Relaxed point defects in Zr3ON (R-3)

Each is one defect in a periodic cell, named by the atoms that it adds and removes. Nearby atoms may have rearranged, and its site needn't be the most stable one. Unless it was free, the lattice is the bulk crystal's, which may come from another functional.

One N vacancy (N13O14Zr42), relaxed in r2SCAN:
69
Lattice="2.8209 8.1431 -5.233 -5.6417 6.5145 5.233 8.4626 1.6286 5.233" pbc="T T T"
Zr 0.942 4.855 -1.335
Zr 3.743 6.488 -1.321
Zr 0.926 8.172 -1.321
Zr 6.607 8.16 -1.335
Zr 3.793 9.77 -1.321
Zr 0.913 11.414 -1.335
O 0.003 6.5 -0.081
O 5.653 6.525 -0.081
O 2.807 11.405 -0.081
O 2.821 8.143 0.006
O 0.031 3.255 0.082
O 8.449 8.171 0.082
O -0.017 13.003 0.082
Zr -1 1.687 1.342
Zr 1.916 3.237 1.348
Zr -0.947 4.925 1.332
Zr 4.697 4.929 1.326
Zr 1.851 6.503 1.326
Zr 7.491 6.489 1.332
Zr -0.9 8.125 1.326
Zr 4.726 8.123 1.326
Zr 10.322 8.062 1.342
Zr 1.885 9.803 1.326
Zr 7.522 9.813 1.348
Zr -0.975 11.38 1.348
Zr 4.666 11.375 1.326
Zr 1.918 13.015 1.332
Zr -0.86 14.68 1.342
N -2.823 4.894 2.559
N 2.828 4.89 2.557
N 8.456 4.88 2.559
N 0.001 9.764 2.557
N 5.634 9.775 2.557
N 2.829 14.655 2.559
N 2.846 1.641 2.68
N 0.002 6.516 2.677
N 5.639 6.516 2.677
N -2.823 11.372 2.68
N 2.821 11.397 2.677
N 8.439 11.416 2.68
Zr 6.589 1.585 3.894
Zr 3.74 3.281 3.902
Zr 0.969 4.901 3.899
Zr 6.607 4.906 3.908
Zr -1.876 6.483 3.908
Zr 3.763 6.48 3.895
Zr -4.742 8.159 3.894
Zr 0.909 8.159 3.895
Zr 6.555 8.16 3.899
Zr -1.849 9.778 3.902
Zr 3.79 9.791 3.895
Zr 0.939 11.369 3.899
Zr 6.572 11.37 3.902
Zr 3.731 13.041 3.908
Zr 6.616 14.685 3.894
O 2.821 8.143 5.149
O 5.64 3.232 5.153
O -2.842 8.157 5.153
O 5.665 13.041 5.153
O 2.816 4.891 5.315
O 0.007 9.774 5.315
O 5.64 9.765 5.315
Zr 4.732 4.885 6.566
Zr 1.888 6.545 6.572
Zr -0.957 8.117 6.566
Zr 4.672 8.135 6.572
Zr 1.903 9.75 6.572
Zr 4.687 11.427 6.566
N 2.821 8.143 7.915
